Relaxed structures: In0.9375Ga0.0625As0.9375Sb0.0625/In0.3125Al0.1875Ga0.5As0.8125Sb0.1875 on InAs(001)

Each layer is strained to the substrate's lattice, and an alloy is one quasirandom cell.

Bulk In0.3125Al0.1875Ga0.5As0.8125Sb0.1875, strained in its (001) plane (3 Al, 13 As, 8 Ga, 5 In and 3 Sb atoms), relaxed in r2SCAN+rVV10:
32
Lattice="8.6069 0 0 0 8.6069 0 0 0 11.3131" pbc="T T T"
Ga 4.301 0.039 0.618
In 4.221 4.299 0.569
Ga 0.007 0.091 0.709
Ga 0.097 4.211 0.673
As 6.431 0.125 1.988
As 2.186 8.548 1.991
Sb 6.522 4.179 2.135
As 2.097 4.366 2.135
Al 2.233 6.512 3.429
In 2.155 2.094 3.54
In 6.365 6.595 3.511
Ga 6.446 2.001 3.603
As 4.387 2.031 4.979
As 8.519 2.018 4.999
Sb 0.096 6.556 4.993
As 4.18 6.566 4.981
Al 4.287 0.02 6.404
In 4.303 4.278 6.388
Ga 0.002 0.075 6.5
In 8.593 4.204 6.492
As 2.166 0.048 7.774
As 6.436 0.018 7.784
As 2.182 4.268 7.963
As 6.414 4.289 7.969
Al 2.241 6.52 9.112
Ga 2.167 2.089 9.21
Ga 6.452 2.107 9.236
Ga 6.382 6.506 9.157
As 4.283 2.047 10.505
As 4.301 6.586 10.503
As 0.04 2.131 10.581
Sb 0.005 6.474 10.58

A superlattice of the two layers (4 Al, 42 As, 13 Ga, 31 In and 6 Sb atoms), relaxed in r2SCAN:
96
Lattice="8.6069 0 0 0 8.6069 0 0 0 35.2464" pbc="T T T"
In 4.294 4.308 0.714
In 8.581 4.207 0.806
In 4.263 8.584 0.773
In 0.009 0.082 0.968
As 2.165 4.265 2.278
As 6.411 4.31 2.287
As 2.204 0.02 2.409
As 6.379 8.59 2.36
In 6.374 2.175 3.829
In 2.171 6.402 3.833
In 2.216 2.191 3.884
In 6.424 6.422 3.862
As 8.587 2.153 5.26
As 0.002 6.445 5.326
As 4.291 6.341 5.427
As 4.31 2.249 5.469
In 8.605 0.028 6.797
In 8.603 4.268 6.805
Ga 4.303 4.305 6.858
In 4.3 8.587 6.861
As 2.233 4.278 8.246
As 6.37 4.28 8.243
As 2.127 0.019 8.342
As 6.476 0.017 8.339
In 2.093 6.423 9.775
In 6.518 6.421 9.766
In 2.179 2.177 9.861
In 6.432 2.18 9.854
As 0 2.191 11.351
As 4.309 2.16 11.425
Sb 4.313 6.449 11.427
As 8.604 6.412 11.35
In 8.596 0 12.82
In 0.006 4.301 12.937
In 4.328 0.092 13.033
In 4.311 4.215 13.055
As 2.091 0.003 14.407
As 6.534 0.028 14.469
As 2.124 4.3 14.518
As 6.497 4.278 14.525
In 2.089 2.103 15.965
In 2.131 6.505 15.985
In 6.498 6.475 15.986
In 6.543 2.134 16.057
As 4.278 2.042 17.415
As 4.316 6.572 17.462
As 0.061 2.152 17.633
As 0.012 6.466 17.577
Ga 4.304 0.032 18.843
In 4.224 4.285 18.81
Ga 0.106 4.329 18.915
Ga 0.021 8.596 18.924
As 6.44 0.099 20.2
As 2.191 8.524 20.212
Sb 6.527 4.201 20.363
As 2.103 4.391 20.369
In 2.14 2.092 21.738
Al 2.248 6.515 21.671
Ga 6.475 1.996 21.797
In 6.35 6.599 21.755
As 4.392 2.032 23.159
As 8.525 2.024 23.218
Sb 0.097 6.559 23.211
As 4.178 6.567 23.227
Al 4.288 0.035 24.609
In 4.303 4.264 24.602
Ga 0.004 0.079 24.711
In 8.592 4.21 24.71
As 6.433 0.027 25.985
As 2.17 0.056 25.978
As 2.182 4.268 26.177
As 6.412 4.292 26.182
Al 2.241 6.529 27.315
Ga 2.165 2.087 27.421
Ga 6.444 2.106 27.439
Ga 6.375 6.52 27.361
As 4.281 2.044 28.714
As 4.296 6.598 28.707
As 0.033 2.126 28.777
Sb 0.003 6.489 28.777
In 4.225 4.306 30.071
Ga 4.297 0.044 30.152
Ga 0.004 0.101 30.238
Ga 0.096 4.211 30.156
As 6.428 0.131 31.528
As 2.181 8.556 31.527
Sb 6.529 4.187 31.619
As 2.087 4.362 31.607
Al 2.21 6.484 32.917
In 6.384 6.58 33.025
Ga 6.442 2.032 33.117
In 2.148 2.123 33.058
As 4.167 6.47 34.427
As 4.382 2.117 34.489
As 8.512 2.08 34.51
Sb 0.11 6.512 34.516
